Relaxed structures from a DFT study of a Si dangling bond (backed by three C) near the interface of Al2O3 on 4H-SiC(0001)

They can include metastable forms and reference structures, such as a clean host or a free molecule. Learned potentials proposed many of the starting structures, and made any amorphous part.

A reaction's end (Al50C75H5O81Si75, net moment 1 μB), relaxed in HSE06 under constraints:
286
Lattice="11.0974 0 0 -0.4268 11.0892 0 0.2194 0.2714 24.2736" pbc="T T T"
C 8.165 0.788 0.127
C 10.315 3.074 0.226
C 7.303 3.738 0.217
C 4.271 4.43 0.183
C 6.474 6.648 0.229
C 0.425 8.2 0.21
C 5.574 9.619 0.187
C 0.045 0.082 0.29
C 5.163 1.51 0.323
C 3.418 7.51 0.28
C 8.667 8.904 0.256
C 2.577 10.472 0.275
C 2.205 2.329 0.374
C 1.28 5.228 0.37
C 9.45 5.971 0.431
Si 6.473 0.257 0.81
Si 8.595 2.512 0.796
Si 5.597 3.262 0.85
Si 4.728 6.184 0.772
Si 6.883 8.393 0.797
Si 0.449 1.832 0.885
Si 7.72 5.441 0.908
Si 1.692 7.008 0.871
Si 3.909 9.203 0.908
Si 0.863 9.891 0.888
Si 8.989 10.673 0.859
Si 3.479 1.065 0.989
Si 2.625 4.048 1.005
Si 9.903 7.692 0.992
Si 10.696 4.732 1.058
C 6.46 0.289 2.728
C 8.591 2.514 2.727
C 4.727 6.219 2.709
C 6.897 8.431 2.716
C 3.464 1.051 2.832
C 0.483 1.796 2.78
C 5.594 3.263 2.754
C 7.723 5.464 2.792
C 1.741 6.961 2.777
C 9.873 7.7 2.846
C 3.881 9.199 2.781
C 0.906 9.918 2.779
C 9.014 10.66 2.757
C 2.609 4.018 2.851
C 10.71 4.734 2.888
Si 1.747 0.551 3.42
Si 9.861 1.296 3.394
Si 6.884 2.021 3.366
Si 3.904 2.783 3.437
Si 8.988 4.227 3.433
Si 6.009 4.99 3.389
Si 3.038 5.753 3.417
Si 8.151 7.197 3.408
Si 5.177 7.942 3.36
Si 2.178 8.685 3.413
Si 10.291 9.434 3.419
Si 7.308 10.155 3.379
Si 4.336 10.904 3.416
Si 0.902 3.504 3.462
Si 0.052 6.472 3.462
C 1.754 0.549 5.308
C 9.865 1.296 5.294
C 6.876 2.025 5.273
C 3.896 2.772 5.319
C 0.906 3.503 5.336
C 9.001 4.239 5.318
C 6.014 4.992 5.287
C 3.039 5.737 5.309
C 0.052 6.467 5.336
C 8.152 7.205 5.298
C 5.171 7.944 5.27
C 2.183 8.681 5.306
C 10.293 9.434 5.306
C 7.305 10.157 5.278
C 4.321 10.902 5.302
Si 6.456 0.3 5.913
Si 3.465 1.043 5.927
Si 0.475 1.777 5.937
Si 8.574 2.517 5.924
Si 5.608 3.266 5.918
Si 2.616 4.007 5.938
Si 10.714 4.738 5.942
Si 7.723 5.481 5.922
Si 4.746 6.226 5.924
Si 1.76 6.959 5.945
Si 9.86 7.705 5.926
Si 6.873 8.437 5.916
Si 3.894 9.174 5.922
Si 0.905 9.912 5.933
Si 9.008 10.659 5.918
C 6.447 0.297 7.798
C 3.464 1.044 7.81
C 0.481 1.775 7.821
C 8.57 2.518 7.81
C 5.612 3.27 7.805
C 2.616 4.002 7.823
C 10.717 4.737 7.822
C 7.734 5.488 7.802
C 4.747 6.225 7.812
C 1.76 6.948 7.827
C 9.862 7.707 7.802
C 6.87 8.438 7.803
C 3.888 9.176 7.817
C 0.909 9.903 7.816
C 9.007 10.66 7.804
Si 8.141 0.79 8.438
Si 5.178 1.541 8.422
Si 2.194 2.276 8.447
Si 10.28 3.004 8.427
Si 4.328 4.497 8.438
Si 9.438 5.987 8.441
Si 0.472 8.173 8.447
Si 8.576 8.933 8.437
Si 10.723 11.13 8.435
Si 7.314 3.779 8.452
Si 1.33 5.223 8.459
Si 6.459 6.711 8.451
Si 3.464 7.451 8.454
Si 5.596 9.663 8.456
Si 2.61 10.413 8.454
C 8.12 0.785 10.335
C 5.18 1.554 10.293
C 10.265 2.992 10.3
C 4.331 4.489 10.332
C 9.454 6.002 10.311
C 6.465 6.707 10.332
C 0.48 8.154 10.335
C 8.571 8.94 10.314
C 10.73 11.115 10.32
C 2.199 2.281 10.36
C 7.326 3.801 10.365
C 1.328 5.203 10.365
C 3.454 7.445 10.351
C 5.586 9.658 10.358
C 2.608 10.426 10.363
Si 0.465 1.77 10.878
Si 8.556 2.507 10.896
Si 5.63 3.271 10.912
Si 2.629 4.005 10.948
Si 10.684 4.727 10.936
Si 4.765 6.223 10.939
Si 0.903 9.867 10.947
Si 8.998 10.657 10.907
Si 6.406 0.296 10.975
Si 3.495 1.071 10.959
Si 7.783 5.548 11.03
Si 1.752 6.917 10.966
Si 9.852 7.722 10.957
Si 6.872 8.424 10.992
Si 3.879 9.168 10.956
H 0.455 1.762 12.362
H 4.738 6.195 12.429
O 10.566 4.654 12.517
O 9.087 10.737 12.54
O 6.186 0.346 12.605
O 3.679 1.184 12.637
O 8.448 2.449 12.56
O 5.638 3.209 12.585
O 2.796 4.023 12.629
O 1.841 6.857 12.63
O 9.733 7.892 12.609
O 6.902 8.292 12.589
O 3.765 9.266 12.604
O 0.863 9.598 12.582
O 7.983 5.721 12.655
H 1.595 0.689 12.96
Al 4.068 2.949 13.549
Al 8.101 7.425 13.546
Al 4.256 10.824 13.465
Al 9.376 4.078 13.668
Al 1.984 8.47 13.687
Al 10.163 9.416 13.694
Al 9.569 1.03 13.759
Al 6.92 2.368 13.752
Al 2.553 5.427 13.93
O 10.351 2.598 14.136
O 10.459 11.094 14.441
O 7.961 1.029 14.603
O 5.164 1.992 14.642
O 7.758 3.77 14.587
O 8.685 8.903 14.61
O 2.704 10.133 14.593
O 3.945 4.416 14.728
O 2.865 7.086 14.731
O 0.457 8.735 14.779
Al 1.091 11.077 14.87
O 2.036 1.696 14.982
O 1.271 4.556 14.964
Al 0.705 2.813 15.092
O 9.781 5.203 15.057
O 5.133 10.493 15.136
O 7.639 6.814 15.237
Al 7.97 5.136 15.721
Al 6.679 11.191 15.781
Al 0.145 5.492 15.989
Al 3.807 9.626 16.061
Al 4.737 1.385 16.235
Al 8.148 8.383 16.217
Al 4.446 4.397 16.418
Al 2.837 7.167 16.488
O 0.975 6.891 16.642
Al 0.371 8.621 16.605
O 0.581 10.669 16.62
O 10.937 2.394 16.652
O 6.232 4.378 16.759
O 4.524 8.018 16.821
O 2.304 8.886 16.849
O 6.395 1.384 16.895
O 7.359 10.017 16.893
O 3.463 11.131 17.022
O 4.055 2.779 17.138
O 9.7 8.46 17.155
O 8.892 5.077 17.321
O 3.255 5.539 17.267
Al 0.229 0.939 17.559
O 0.349 4.701 17.639
Al 6.841 2.949 17.698
O 7.285 7.453 17.71
Al 10.031 3.577 17.766
Al 1.916 10.445 17.856
O 8.521 2.637 18.097
Al 5.624 7.789 18.201
O 1.836 1.098 18.382
Al 1.879 5.172 18.414
Al 8.634 6.486 18.361
O 9.651 11.234 18.544
Al 3.272 2.111 18.572
O 0.576 9.068 18.629
Al 7.123 10.317 18.681
O 5.544 9.486 18.891
Al 9.894 9.07 18.979
O 2.372 3.554 19.202
O 10.619 2.631 19.253
O 2.697 9.991 19.346
Al 9.144 1.466 19.404
O 6.155 3.465 19.364
O 9.813 7.243 19.425
O 4.594 1.189 19.485
O 5.356 6.465 19.515
O 7.367 0.815 19.551
O 8.189 9.309 19.615
O 1.694 6.433 19.686
Al 4.305 10.469 19.677
O 8.126 5.519 19.766
Al 1.777 8.423 19.841
Al 6.47 5.121 19.948
Al 1.007 2.84 20.119
Al 5.911 2.054 20.457
O 3.371 8.126 20.619
Al 9.424 6.294 20.927
O 10.203 9.698 20.968
O 1.511 1.371 21.055
Al 4.424 6.891 21.061
O 9.609 1.155 21.207
O 0.681 4.181 21.202
Al 1.503 5.813 21.43
Al 8.511 9.19 21.414
O 4.504 10.323 21.442
Al 11.147 0.264 21.5
O 1.365 9.092 21.526
O 4.416 2.555 21.614
O 3.422 5.472 21.611
O 11.019 6.845 21.736
O 8.275 7.402 21.715
O 7.2 2.341 21.793
O 6.444 5.148 21.785
O 5.722 7.874 21.86
O 9.244 4.698 22.019
Al 3.022 9.329 22.049
O 7.259 10.358 21.974
Al 2.981 1.444 22.136
Al 8.251 0.942 22.384
Al 7.654 3.959 22.523
Al -0.015 8.53 22.53
Al 5.743 9.592 22.495
Al 3.938 4.065 22.626
Al 6.881 6.785 22.574
Al 10.837 4.221 22.742
O 2.755 10.963 23.049
O 3.529 8.059 23.145
O 9.351 9.141 23.133
O 0.378 0.337 23.152
O 2.607 2.815 23.194
O 1.224 5.266 23.231
H 5.357 1.776 23.503
H 9.721 6.289 23.617
